Relaxed structures from a DFT study of these cases:
- the reaction O-H* + Ru(EtCp)2 → O-Ru(EtCp)* + EtCpH (Ru(EtCp)2 = bis(ethylcyclopentadienyl)ruthenium) at a full inhibitor layer of (dimethylamino)trimethylsilane (bound by SiMe3(NMe2) + H* → SiC3H9* + C2H7N; 2.7 per nm²), less one molecule per cell, on amorphous Al2O3 with 7.2 OH per nm²
- bis(ethylcyclopentadienyl)ruthenium adsorbed on a full inhibitor layer of (dimethylamino)trimethylsilane (bound by SiMe3(NMe2) + H* → SiC3H9* + C2H7N; 2.7 per nm²), less one molecule per cell, on amorphous Al2O3 with 7.2 OH per nm²
- the reaction O-[C3H9Si]* + Ru(EtCp)2 → O-Ru(EtCp)* + [C3H9Si]EtCp (Ru(EtCp)2 = bis(ethylcyclopentadienyl)ruthenium) at a full inhibitor layer of (dimethylamino)trimethylsilane (bound by SiMe3(NMe2) + H* → SiC3H9* + C2H7N; 2.7 per nm²), less one molecule per cell, on amorphous Al2O3 with 7.2 OH per nm²
- the reaction O-H* + Ru(EtCp)2 → O-Ru(EtCp)* + EtCpH (Ru(EtCp)2 = bis(ethylcyclopentadienyl)ruthenium) at a full inhibitor layer of (dimethylamino)trimethylsilane (bound by SiMe3(NMe2) + H* → SiC3H9* + C2H7N; 2.7 per nm²) on amorphous Al2O3 with 7.2 OH per nm²
- bis(ethylcyclopentadienyl)ruthenium adsorbed on a full inhibitor layer of (dimethylamino)trimethylsilane (bound by SiMe3(NMe2) + H* → SiC3H9* + C2H7N; 2.7 per nm²) on amorphous Al2O3 with 7.2 OH per nm²
- the reaction O-[C3H9Si]* + Ru(EtCp)2 → O-Ru(EtCp)* + [C3H9Si]EtCp (Ru(EtCp)2 = bis(ethylcyclopentadienyl)ruthenium) at a full inhibitor layer of (dimethylamino)trimethylsilane (bound by SiMe3(NMe2) + H* → SiC3H9* + C2H7N; 2.7 per nm²) on amorphous Al2O3 with 7.2 OH per nm²

They can include metastable forms and reference structures, such as a clean host or a free molecule. Learned potentials proposed many of the starting structures, and made any amorphous part.

A slab (Al36C20H48O61RuSi2), relaxed in r2SCAN+rVV10 with the first 52 atoms held:
168
Lattice="10.3634 0 0 -0.0736 10.699 0 0 0 32.5" pbc="T T F"
H 0.559 4.656 6
H 9.607 0.713 6.199
H 5.632 10.403 6.731
O 0.467 5.129 6.829
O 9.748 10.666 6.761
H 9.216 6.821 7.071
O 5.081 10.394 7.52
H 5.85 3.325 7.611
H 1.074 0.032 7.696
O 8.667 6.339 7.703
O 9.895 2.857 7.856
O 7.309 9.059 7.923
O 7.394 1.112 8.008
O 5.21 2.731 8.013
O 2.407 3.369 8.13
Al 9.449 4.684 8.081
Al 1.776 5.05 8.104
O 2.843 6.349 8.106
Al 8.641 10.293 8.097
O 1.708 0.529 8.281
Al 1.059 2.227 8.485
Al 5.694 1.061 8.626
O 7.882 4.029 8.639
O 9.609 8.793 8.656
Al 8.473 2.212 8.85
Al 5.698 9.097 8.78
Al 8.071 7.672 8.858
O 3.776 9.044 9.201
Al 3.864 3.176 9.336
O 0.419 4.942 9.326
O 9.387 0.712 9.424
Al 3.141 7.388 9.432
O 4.031 1.361 9.509
O 6.329 7.542 9.528
Al 2.936 10.63 9.5
O 5.972 10.427 9.972
Al 6.879 4.149 10.114
O 0.801 2.328 10.245
O 5.134 4.168 10.174
Al 10.305 8.272 10.16
O 1.593 7.613 10.329
O 9.011 7.104 10.36
O 7.605 2.534 10.503
O 2.728 4.054 10.619
Al 0.226 0.58 10.739
O 4.096 6.629 10.674
Al 0.954 4.024 10.781
O 1.936 10.629 10.955
O 7.274 5.504 11.122
Al 5.875 6.843 11.183
O 9.971 9.604 11.252
Al 4.009 4.947 11.604
Al 8.89 5.931 11.701
Al 5.944 10.145 11.662
O 10.081 4.566 11.983
Al 8.06 1.78 12.063
Al 1.952 7.273 12.066
O 9.803 1.375 12.195
O 6.327 8.413 12.178
O 7.238 0.323 12.464
O 4.441 10.596 12.517
O 2.446 5.648 12.552
O 5.225 5.95 12.612
O 0.242 7.459 12.7
O 4.482 3.579 12.803
Al 2.561 10.364 12.774
Al 10.036 9.172 12.899
O 2.737 8.489 13.033
O 7.557 3.017 13.197
O 2.244 1.456 13.276
O 8.63 5.942 13.514
O 0.848 10.224 13.569
Al 0.379 1.235 13.71
Al 3.461 2.547 13.761
Al 5.977 3.278 13.818
Al 7.013 8.546 13.829
Al 9.736 4.385 13.852
O 8.774 8.663 14.01
Al 5 0.118 14.237
Al 2.253 5.413 14.274
Al 5.123 6.148 14.301
O 0.211 2.899 14.425
O 4.968 1.877 14.533
Al 9.948 7.09 14.478
O 0.566 5.574 14.599
H 1.579 3.352 14.801
O 2.551 3.731 14.759
O 6.479 7.156 14.775
O 6.424 9.984 14.768
O 3.466 10.071 14.826
O 9.362 0.851 14.911
O 6.017 4.711 14.908
O 3.479 6.567 14.874
Al 2.84 8.377 14.927
Al 7.625 5.637 15.052
O 8.638 4.185 15.344
O 1.002 8.081 15.276
Al 7.96 0.015 15.542
Al 9.155 2.51 15.727
H 0.691 8.857 15.76
O 8.81 6.776 15.946
O 7.471 1.665 16.137
H 8.444 7.611 16.284
H 3.62 9.431 16.579
H 6.77 1.966 16.715
O 3.373 8.514 16.761
O 8.233 9.609 16.846
H 0.632 0.102 17.035
H 2.642 3.433 17.001
H 2.834 6.357 17.13
H 5.664 6.35 17.054
O 9.925 2.398 17.278
H 4.044 0.49 17.402
H 2.325 1.785 17.504
H 4.984 3.983 17.48
H 0.184 5.508 17.51
H 1.099 9.194 17.602
H 6.728 4.156 17.71
C 2.297 2.828 17.837
H 6.277 9.815 17.806
C 0.503 10.074 17.85
C 5.749 4.453 18.1
C 5.616 5.979 18.081
C 2.95 6.179 18.195
Si 9.079 9.727 18.245
C 4.368 0.053 18.339
Si 0.517 3.158 18.332
C 10.321 4.932 18.41
H 2.651 5.146 18.406
H 9.229 4.901 18.493
H 9.25 7.258 18.545
C 5.507 10.011 18.537
H 6.465 6.427 18.607
H 3.008 2.936 18.66
C 4.35 6.472 18.701
H 0.992 10.527 18.712
H 8.679 1.353 18.898
H 1.171 7.446 18.924
Ru 3.872 8.625 18.903
H 5.658 4.066 19.118
C 2.201 7.16 19.066
C 8.902 8.098 19.148
H 0.338 5.457 19.286
C 8.536 0.383 19.373
H 7.854 7.903 19.391
C 3.63 0.09 19.539
H 7.492 0.288 19.652
H 2.698 0.604 19.701
C 5.503 9.594 19.898
C 0.42 2.57 20.119
C 4.236 6.859 20.061
H 9.463 8.096 20.088
H 9.124 0.371 20.295
H 0.674 1.517 20.259
C 2.888 7.295 20.288
H 6.29 9.045 20.393
C 4.288 10.045 20.52
H 9.804 2.736 20.572
H 1.15 3.165 20.68
H 5.037 6.869 20.787
H 2.499 7.699 21.211
C 3.953 9.947 21.971
H 2.867 9.927 22.096
H 4.208 1.374 22.368
H 4.343 9.01 22.38
H 5.697 0.469 22.638
C 4.612 0.433 22.745
H 4.374 0.36 23.807

A slab (Al36C13H38O61RuSi2), relaxed in r2SCAN+rVV10 with the first 52 atoms held:
151
Lattice="10.3634 0 0 -0.0736 10.699 0 0 0 32.5" pbc="T T F"
H 0.559 4.656 6
H 9.607 0.713 6.199
H 5.632 10.403 6.731
O 0.467 5.129 6.829
O 9.748 10.666 6.761
H 9.216 6.821 7.071
O 5.081 10.394 7.52
H 5.85 3.325 7.611
H 1.074 0.032 7.696
O 8.667 6.339 7.703
O 9.895 2.857 7.856
O 7.309 9.059 7.923
O 7.394 1.112 8.008
O 5.21 2.731 8.013
O 2.407 3.369 8.13
Al 9.449 4.684 8.081
Al 1.776 5.05 8.104
O 2.843 6.349 8.106
Al 8.641 10.293 8.097
O 1.708 0.529 8.281
Al 1.059 2.227 8.485
Al 5.694 1.061 8.626
O 7.882 4.029 8.639
O 9.609 8.793 8.656
Al 8.473 2.212 8.85
Al 5.698 9.097 8.78
Al 8.071 7.672 8.858
O 3.776 9.044 9.201
Al 3.864 3.176 9.336
O 0.419 4.942 9.326
O 9.387 0.712 9.424
Al 3.141 7.388 9.432
O 4.031 1.361 9.509
O 6.329 7.542 9.528
Al 2.936 10.63 9.5
O 5.972 10.427 9.972
Al 6.879 4.149 10.114
O 0.801 2.328 10.245
O 5.134 4.168 10.174
Al 10.305 8.272 10.16
O 1.593 7.613 10.329
O 9.011 7.104 10.36
O 7.605 2.534 10.503
O 2.728 4.054 10.619
Al 0.226 0.58 10.739
O 4.096 6.629 10.674
Al 0.954 4.024 10.781
O 1.936 10.629 10.955
O 7.274 5.504 11.122
Al 5.875 6.843 11.183
O 9.971 9.604 11.252
Al 4.009 4.947 11.604
Al 5.882 10.122 11.638
Al 8.892 5.923 11.701
O 10.063 4.544 11.954
Al 8.008 1.817 12.091
Al 1.992 7.272 12.078
O 9.728 1.308 12.218
O 6.368 8.456 12.198
O 4.38 10.555 12.48
O 6.871 0.559 12.579
O 2.476 5.646 12.567
O 5.239 5.97 12.618
O 0.283 7.44 12.672
Al 2.549 10.395 12.695
O 4.496 3.595 12.798
Al 10.096 9.143 12.901
O 2.747 8.528 13.057
O 7.61 3.121 13.177
O 2.291 1.442 13.302
O 8.625 5.928 13.504
O 0.889 10.233 13.535
Al 0.371 1.216 13.739
Al 3.502 2.551 13.782
Al 6.013 3.343 13.802
Al 9.697 4.335 13.828
Al 7.072 8.526 13.879
Al 5.349 0.234 14.027
O 8.823 8.619 13.964
Al 2.261 5.401 14.306
Al 5.146 6.158 14.321
O 0.218 2.881 14.39
Al 9.964 7.047 14.441
O 5.052 1.914 14.499
O 0.554 5.515 14.528
H 1.626 3.341 14.843
O 2.586 3.713 14.799
O 6.505 7.154 14.801
O 6.613 10.008 14.788
O 6.038 4.725 14.925
O 3.506 6.558 14.86
Al 2.852 8.34 14.925
O 3.852 10.008 14.864
O 9.442 0.835 15.004
Al 7.652 5.631 15.085
O 1.004 8.026 15.194
O 8.648 4.161 15.353
Al 8.014 10.673 15.715
Al 9.263 2.526 15.811
H 3.809 10.207 15.834
O 8.863 6.762 15.929
H 0.912 8.171 16.147
O 7.62 1.632 16.314
H 8.54 7.613 16.284
O 3.02 8.466 16.702
H 3.836 1.62 16.862
H 6.961 1.953 16.931
O 8.347 9.465 16.893
H 0.887 5.593 16.964
O 10.142 2.629 17.304
H 2.172 4.513 17.53
C 3.77 1.083 17.799
C 1.258 5.038 17.828
H 8.333 5.161 17.883
Ru 3.358 9.721 18.011
H 5.893 0.427 18.184
H 10.13 7.386 18.242
H 1.586 1.173 18.297
Si -0.019 3.806 18.418
C 4.867 0.491 18.515
H 0.592 8.937 18.49
Si 8.492 9.222 18.512
C 2.586 0.873 18.579
H 1.532 5.759 18.602
H 7.079 7.191 18.594
C 8.706 4.647 18.77
C 10.099 8.323 18.803
H 6.094 8.638 18.777
H 9.333 0.827 18.939
H 7.956 3.917 19.09
C 7.047 8.178 19.062
C 8.612 0.158 19.416
H 7.65 0.676 19.438
H 8.799 5.39 19.566
C 4.286 10.658 19.738
C 2.955 0.184 19.782
H 10.248 8.075 19.857
H 1.639 2.83 20.012
C 0.592 3.132 20.056
H 7.039 8.022 20.144
H 0.006 2.283 20.414
H 8.918 0.011 20.457
H 4.859 10.108 20.47
H 0.934 10.543 20.543
H 0.514 3.925 20.807
C 1.968 10.444 20.881
H 2.132 9.38 21.082
H 2.079 1.606 22.006
C 2.259 0.544 22.168
H 3.283 0.427 22.528
H 1.584 0.2 22.954

A slab (Al36C6H30O61Si2), relaxed in r2SCAN+rVV10 with the first 52 atoms held:
135
Lattice="10.3634 0 0 -0.0736 10.699 0 0 0 27.5" pbc="T T F"
H 0.559 4.656 6
H 9.607 0.713 6.199
H 5.632 10.403 6.731
O 0.467 5.129 6.829
O 9.748 10.666 6.761
H 9.216 6.821 7.071
O 5.081 10.394 7.52
H 5.85 3.325 7.611
H 1.074 0.032 7.696
O 8.667 6.339 7.703
O 9.895 2.857 7.856
O 7.309 9.059 7.923
O 7.394 1.112 8.008
O 5.21 2.731 8.013
O 2.407 3.369 8.13
Al 9.449 4.684 8.081
Al 1.776 5.05 8.104
O 2.843 6.349 8.106
Al 8.641 10.293 8.097
O 1.708 0.529 8.281
Al 1.059 2.227 8.485
Al 5.694 1.061 8.626
O 7.882 4.029 8.639
O 9.609 8.793 8.656
Al 8.473 2.212 8.85
Al 5.698 9.097 8.78
Al 8.071 7.672 8.858
O 3.776 9.044 9.201
Al 3.864 3.176 9.336
O 0.419 4.942 9.326
O 9.387 0.712 9.424
Al 3.141 7.388 9.432
O 4.031 1.361 9.509
O 6.329 7.542 9.528
Al 2.936 10.63 9.5
O 5.972 10.427 9.972
Al 6.879 4.149 10.114
O 0.801 2.328 10.245
O 5.134 4.168 10.174
Al 10.305 8.272 10.16
O 1.593 7.613 10.329
O 9.011 7.104 10.36
O 7.605 2.534 10.503
O 2.728 4.054 10.619
Al 0.226 0.58 10.739
O 4.096 6.629 10.674
Al 0.954 4.024 10.781
O 1.936 10.629 10.955
O 7.274 5.504 11.122
Al 5.875 6.843 11.183
O 9.971 9.604 11.252
Al 4.009 4.947 11.604
Al 5.879 10.122 11.641
Al 8.893 5.926 11.702
O 10.065 4.551 11.953
Al 8.007 1.818 12.091
Al 1.994 7.276 12.081
O 9.727 1.311 12.205
O 6.37 8.455 12.198
O 4.38 10.546 12.5
O 6.869 0.56 12.58
O 2.479 5.65 12.568
O 5.236 5.975 12.621
O 0.282 7.436 12.669
Al 2.547 10.395 12.687
O 4.496 3.598 12.803
Al 10.098 9.138 12.901
O 2.747 8.53 13.072
O 7.609 3.123 13.176
O 2.3 1.437 13.3
O 8.624 5.928 13.508
O 0.89 10.236 13.526
Al 0.375 1.221 13.718
Al 3.508 2.546 13.789
Al 6.014 3.343 13.806
Al 9.698 4.341 13.824
Al 7.073 8.523 13.879
Al 5.36 0.236 14.037
O 8.824 8.613 13.962
Al 2.26 5.395 14.302
Al 5.144 6.159 14.324
O 0.22 2.885 14.36
Al 9.959 7.045 14.447
O 5.06 1.914 14.498
O 0.556 5.52 14.534
H 1.624 3.336 14.836
O 2.583 3.71 14.793
O 6.503 7.154 14.805
O 6.625 10.006 14.79
O 6.038 4.727 14.928
O 3.5 6.552 14.88
Al 2.853 8.344 14.945
O 3.891 9.998 14.908
O 9.431 0.835 14.955
Al 7.654 5.625 15.092
O 0.99 8.042 15.188
O 8.652 4.155 15.355
Al 8.036 10.663 15.703
Al 9.272 2.515 15.782
O 8.862 6.752 15.941
H 3.911 10.074 15.878
H 0.824 8.364 16.084
O 7.648 1.612 16.331
H 8.54 7.605 16.293
O 3.061 8.599 16.691
O 8.401 9.442 16.862
H 0.95 5.526 17.027
H 7.079 1.874 17.055
O 10.231 2.564 17.214
H 2.922 7.875 17.301
H 2.369 4.512 17.371
C 1.451 4.929 17.794
H 8.622 4.946 18.295
H 0.088 7.648 18.273
Si 0.299 3.579 18.405
H 0.712 9.307 18.391
Si 8.594 9.26 18.486
H 1.732 5.593 18.618
H 7.477 7.044 18.617
H 6.317 8.361 18.82
C -0.042 8.613 18.774
H 9.033 0.974 18.881
C 9.133 4.409 19.1
C 7.325 8.024 19.076
C 8.412 0.201 19.34
H 7.366 0.519 19.282
H 2.063 2.114 19.335
H 8.435 3.681 19.522
C 1.182 2.616 19.742
H 0.165 8.453 19.836
H 9.369 5.136 19.881
H 0.541 1.85 20.182
H 7.367 7.885 20.159
H 8.672 0.141 20.4
H 1.519 3.273 20.549

A slab (Al36C20H48O61RuSi2), relaxed in r2SCAN+rVV10 with the first 52 atoms held:
168
Lattice="10.3634 0 0 -0.0736 10.699 0 0 0 32.5" pbc="T T F"
H 0.559 4.656 6
H 9.607 0.713 6.199
H 5.632 10.403 6.731
O 0.467 5.129 6.829
O 9.748 10.666 6.761
H 9.216 6.821 7.071
O 5.081 10.394 7.52
H 5.85 3.325 7.611
H 1.074 0.032 7.696
O 8.667 6.339 7.703
O 9.895 2.857 7.856
O 7.309 9.059 7.923
O 7.394 1.112 8.008
O 5.21 2.731 8.013
O 2.407 3.369 8.13
Al 9.449 4.684 8.081
Al 1.776 5.05 8.104
O 2.843 6.349 8.106
Al 8.641 10.293 8.097
O 1.708 0.529 8.281
Al 1.059 2.227 8.485
Al 5.694 1.061 8.626
O 7.882 4.029 8.639
O 9.609 8.793 8.656
Al 8.473 2.212 8.85
Al 5.698 9.097 8.78
Al 8.071 7.672 8.858
O 3.776 9.044 9.201
Al 3.864 3.176 9.336
O 0.419 4.942 9.326
O 9.387 0.712 9.424
Al 3.141 7.388 9.432
O 4.031 1.361 9.509
O 6.329 7.542 9.528
Al 2.936 10.63 9.5
O 5.972 10.427 9.972
Al 6.879 4.149 10.114
O 0.801 2.328 10.245
O 5.134 4.168 10.174
Al 10.305 8.272 10.16
O 1.593 7.613 10.329
O 9.011 7.104 10.36
O 7.605 2.534 10.503
O 2.728 4.054 10.619
Al 0.226 0.58 10.739
O 4.096 6.629 10.674
Al 0.954 4.024 10.781
O 1.936 10.629 10.955
O 7.274 5.504 11.122
Al 5.875 6.843 11.183
O 9.971 9.604 11.252
Al 4.009 4.947 11.604
Al 5.875 10.123 11.641
Al 8.893 5.918 11.702
O 10.067 4.542 11.959
Al 8.003 1.82 12.092
Al 2 7.282 12.079
O 9.723 1.306 12.222
O 6.371 8.458 12.193
O 4.377 10.549 12.501
O 6.865 0.562 12.578
O 2.476 5.651 12.554
O 5.237 5.972 12.614
O 0.294 7.447 12.676
Al 2.543 10.398 12.688
O 4.499 3.601 12.801
Al 10.099 9.146 12.902
O 2.755 8.532 13.073
O 7.607 3.127 13.169
O 2.296 1.438 13.299
O 8.632 5.935 13.504
O 0.888 10.24 13.538
Al 0.351 1.22 13.752
Al 3.507 2.548 13.778
Al 6.018 3.341 13.811
Al 9.696 4.331 13.842
Al 7.08 8.529 13.871
Al 5.361 0.235 14.036
O 8.831 8.622 13.966
Al 2.26 5.383 14.282
Al 5.15 6.149 14.316
O 0.218 2.88 14.41
Al 9.975 7.047 14.438
O 5.054 1.913 14.493
O 0.562 5.517 14.533
O 2.587 3.709 14.789
O 6.506 7.155 14.786
O 6.627 10.008 14.784
H 1.628 3.333 14.857
O 6.038 4.726 14.93
O 3.505 6.528 14.865
Al 2.881 8.323 14.944
O 3.909 9.969 14.915
O 9.456 0.826 15.038
Al 7.656 5.637 15.088
O 1.021 8.034 15.199
O 8.638 4.167 15.347
H 2.092 0.909 15.736
Al 8.012 10.685 15.732
Al 9.262 2.546 15.876
O 8.871 6.781 15.92
H 3.934 10.069 15.883
H 0.893 8.237 16.135
O 7.585 1.641 16.283
H 8.558 7.633 16.277
O 3.142 8.496 16.696
C 2.303 0.959 16.794
H 3.947 2.499 16.924
O 8.267 9.468 16.944
H 6.976 1.912 16.972
H 1.4 5.797 17.01
H 3.088 7.729 17.267
H 5.641 7.754 17.291
C 3.294 1.8 17.428
O 10.007 2.746 17.408
H 0.753 10.236 17.655
C 1.656 0.217 17.8
H 7.664 3.937 17.843
H 6.973 6.692 17.8
C 1.108 5.345 17.949
H 5.481 10.583 18.012
H 9.402 5.947 18.063
C 6.388 7.575 18.068
Ru 1.37 2.317 18.18
Si 7.445 9.095 18.324
C 10.245 5.438 18.507
C 1.935 4.439 18.728
H 3.02 4.439 18.691
C 3.293 1.504 18.824
C 6.269 10.48 18.766
H 6.851 0.739 18.881
H 6.49 3.141 18.924
C 7.256 3.921 18.855
H 6.754 4.872 19.044
H 5.854 7.339 18.994
C 2.239 0.574 19.079
H 9.187 1.325 19.358
H 9.398 8.008 19.384
H 3.955 1.93 19.564
H 1.935 8.565 19.588
C 8.683 8.781 19.681
H 5.761 10.268 19.712
C 1.173 3.951 19.809
C 10.184 4.638 19.761
H 9.244 9.687 19.915
Si 8.61 3.612 20.118
H 3.487 9.146 20.188
C 8.953 1.786 20.319
C 2.411 9.157 20.374
C 1.869 10.59 20.374
H 0.79 10.565 20.545
H 10.17 5.349 20.606
H 8.193 8.447 20.599
H 8.087 1.284 20.76
H 9.802 1.621 20.985
H 2.673 2.985 20.974
C 1.758 3.555 21.139
H 2.378 0.464 21.197
H 2.218 8.666 21.33
H 2.76 5.448 21.507
H 1.073 2.89 21.675
H 7.749 5.298 21.747
C 7.961 4.226 21.774
C 2.086 4.763 22.026
H 7.036 3.714 22.053
H 1.188 5.322 22.297
H 8.686 4.054 22.574
H 2.569 4.445 22.952

A slab (Al36C10H30O61RuSi), relaxed in r2SCAN+rVV10 with the first 52 atoms held:
139
Lattice="10.3634 0 0 -0.0736 10.699 0 0 0 32.5" pbc="T T F"
H 0.559 4.656 6
H 9.607 0.713 6.199
H 5.632 10.403 6.731
O 0.467 5.129 6.829
O 9.748 10.666 6.761
H 9.216 6.821 7.071
O 5.081 10.394 7.52
H 5.85 3.325 7.611
H 1.074 0.032 7.696
O 8.667 6.339 7.703
O 9.895 2.857 7.856
O 7.309 9.059 7.923
O 7.394 1.112 8.008
O 5.21 2.731 8.013
O 2.407 3.369 8.13
Al 9.449 4.684 8.081
Al 1.776 5.05 8.104
O 2.843 6.349 8.106
Al 8.641 10.293 8.097
O 1.708 0.529 8.281
Al 1.059 2.227 8.485
Al 5.694 1.061 8.626
O 7.882 4.029 8.639
O 9.609 8.793 8.656
Al 8.473 2.212 8.85
Al 5.698 9.097 8.78
Al 8.071 7.672 8.858
O 3.776 9.044 9.201
Al 3.864 3.176 9.336
O 0.419 4.942 9.326
O 9.387 0.712 9.424
Al 3.141 7.388 9.432
O 4.031 1.361 9.509
O 6.329 7.542 9.528
Al 2.936 10.63 9.5
O 5.972 10.427 9.972
Al 6.879 4.149 10.114
O 0.801 2.328 10.245
O 5.134 4.168 10.174
Al 10.305 8.272 10.16
O 1.593 7.613 10.329
O 9.011 7.104 10.36
O 7.605 2.534 10.503
O 2.728 4.054 10.619
Al 0.226 0.58 10.739
O 4.096 6.629 10.674
Al 0.954 4.024 10.781
O 1.936 10.629 10.955
O 7.274 5.504 11.122
Al 5.875 6.843 11.183
O 9.971 9.604 11.252
Al 4.009 4.947 11.604
Al 5.873 10.12 11.639
Al 8.893 5.925 11.705
O 10.07 4.553 11.957
Al 8.005 1.818 12.094
Al 1.995 7.28 12.079
O 9.726 1.306 12.211
O 6.37 8.457 12.2
O 4.375 10.554 12.498
O 6.86 0.56 12.58
O 2.481 5.654 12.564
O 5.237 5.975 12.619
O 0.288 7.439 12.673
Al 2.544 10.399 12.679
O 4.494 3.601 12.806
Al 10.1 9.141 12.903
O 2.752 8.534 13.066
O 7.599 3.12 13.173
O 2.301 1.435 13.307
O 8.632 5.933 13.511
O 0.895 10.236 13.526
Al 0.372 1.219 13.735
Al 3.509 2.543 13.788
Al 6.013 3.346 13.813
Al 9.71 4.347 13.837
Al 7.082 8.528 13.88
Al 5.382 0.242 14.025
O 8.833 8.615 13.97
Al 2.264 5.397 14.294
Al 5.151 6.16 14.321
O 0.209 2.882 14.369
O 5.058 1.913 14.499
O 0.567 5.525 14.548
Al 9.969 7.05 14.454
O 2.602 3.72 14.795
O 6.507 7.158 14.802
O 6.64 10.012 14.789
H 1.663 3.342 14.904
O 6.036 4.731 14.935
O 3.505 6.55 14.879
Al 2.865 8.341 14.933
O 3.962 9.941 14.911
O 9.438 0.819 14.975
Al 7.66 5.633 15.099
O 1.007 8.052 15.188
O 8.647 4.162 15.349
Al 8.034 10.673 15.727
Al 9.261 2.523 15.788
O 8.873 6.763 15.94
H 4.077 9.934 15.878
H 0.849 8.359 16.09
O 7.628 1.633 16.306
H 8.561 7.61 16.311
O 3.084 8.578 16.693
H 3.241 0.648 16.912
O 8.314 9.461 16.93
H 7.054 1.885 17.032
H 3.928 3.28 16.981
O 10.195 2.582 17.245
H 3.051 7.823 17.28
H 5.697 7.912 17.488
C 3.174 1.309 17.762
C 3.527 2.699 17.798
H 6.979 6.802 18.015
Ru 1.452 2.432 18.136
H 5.943 0.25 18.336
C 6.451 7.729 18.259
Si 7.638 9.17 18.403
H 1.608 9.808 18.627
C 2.644 0.945 19.049
C 6.706 10.684 18.992
H 7.451 0.844 19.076
C 3.227 3.191 19.105
H 5.932 7.565 19.207
H 9.599 7.921 19.248
H 3.982 9.266 19.16
H 3.339 4.212 19.436
C 2.103 10.294 19.471
C 8.99 8.755 19.611
H 9.649 9.613 19.753
C 2.696 2.118 19.869
C 3.256 9.414 19.96
H 6.274 10.511 19.981
H 2.888 8.436 20.275
H 1.36 10.411 20.264
H 8.586 8.472 20.585
H 3.769 9.873 20.808
H 2.321 2.184 20.88
